Relaxed point defects in Cs5GdO4 (Cm)

Each is one defect in a periodic cell, named by the atoms that it adds and removes. Nearby atoms may have rearranged, and its site needn't be the most stable one. Unless it was free, the lattice is the bulk crystal's, which may come from another functional.

One interstitial O atom (Cs10Gd2O9, net moment 14 μB), relaxed in r2SCAN with the lattice free:
21
Lattice="7.292 0.0019 -0.1112 7.3203 5.9203 6.597 7.3188 -6.0316 6.6976" pbc="T T T"
O 8.503 -1.731 1.951
O 8.269 1.681 2.2
Gd 9.09 -0.072 3.239
O 3.982 -0.025 3.22
Cs 6.038 -2.061 3.806
Cs 5.91 1.988 3.891
O 12.398 -4.477 5.108
O 8.281 -0.32 5.249
Cs 10.997 -0.273 6.527
Cs 14.573 -5.957 6.63
Cs 14.872 1.751 7.244
Cs 14.555 -2.064 7.392
Cs 11.129 4.009 7.403
Cs 10.96 -4.064 7.624
O 12.161 1.565 8.426
O 11.992 -1.724 9.023
O 14.963 -0.052 9.659
Gd 12.822 0.106 9.875
Cs 16.862 -2.024 10.448
Cs 16.988 2.002 10.362
O 19.122 0.09 11.96
